Relaxed structures: NiHgF6

In NiHgF6, every Ni atom was replaced by Pd or Pt. Each began in the structure of NiHgF6, and the atoms and the lattice relaxed within its symmetry.

NiHgF6 (R-3), relaxed in PBEsol (VASP):
{"group": "R-3", "cell": {"a": 5.018, "c": 13.957}, "sites": [["F", "18f", 0.0271, 0.7232, 0.4257], ["Hg", "3a", 0, 0, 0], ["Ni", "3b", 0, 0, 0.5]]}

NiHgF6 (R-3), relaxed in WC (SIESTA):
{"group": "R-3", "cell": {"a": 4.919, "c": 13.557}, "sites": [["F", "18f", 0.0106, 0.6102, 0.0912], ["Hg", "3a", 0, 0, 0], ["Ni", "3b", 0, 0, 0.5]]}

PdHgF6 (R-3), relaxed in PBEsol (VASP):
{"group": "R-3", "cell": {"a": 5.135, "c": 14.623}, "sites": [["F", "18f", 0.0186, 0.3758, 0.09], ["Hg", "3a", 0, 0, 0], ["Pd", "3b", 0, 0, 0.5]]}

PdHgF6 (R-3), relaxed in WC (SIESTA):
{"group": "R-3", "cell": {"a": 5.024, "c": 14.276}, "sites": [["F", "18f", 0.0003, 0.3838, 0.9117], ["Hg", "3a", 0, 0, 0], ["Pd", "3b", 0, 0, 0.5]]}

PtHgF6 (R-3), relaxed in r2SCAN (VASP):
{"group": "R-3", "cell": {"a": 5.117, "c": 14.942}, "sites": [["F", "18f", 0.0111, 0.3747, 0.0897], ["Hg", "3a", 0, 0, 0], ["Pt", "3b", 0, 0, 0.5]]}

PtHgF6 (R-3), relaxed in WC (SIESTA):
{"group": "R-3", "cell": {"a": 5.066, "c": 14.232}, "sites": [["F", "18f", 0.0029, 0.6177, 0.9123], ["Hg", "3a", 0, 0, 0], ["Pt", "3b", 0, 0, 0.5]]}

PtHgF6 (R-3), held on the lattice of NiHgF6, relaxed in r2SCAN (VASP):
{"group": "R-3", "cell": {"a": 4.985, "c": 13.975}, "sites": [["F", "18f", 0.011, 0.3915, 0.9123], ["Hg", "3a", 0, 0, 0], ["Pt", "3b", 0, 0, 0.5]]}

PtHgF6 (R-3), held on the lattice of NiHgF6, relaxed in PBEsol (VASP):
{"group": "R-3", "cell": {"a": 5.018, "c": 13.957}, "sites": [["F", "18f", 0.0075, 0.3879, 0.9122], ["Hg", "3a", 0, 0, 0], ["Pt", "3b", 0, 0, 0.5]]}

PtHgF6 (R-3), held on the lattice of NiHgF6, relaxed in WC (SIESTA):
{"group": "R-3", "cell": {"a": 4.919, "c": 13.558}, "sites": [["F", "18f", 0.0215, 0.6174, 0.9128], ["Hg", "3a", 0, 0, 0], ["Pt", "3b", 0, 0, 0.5]]}
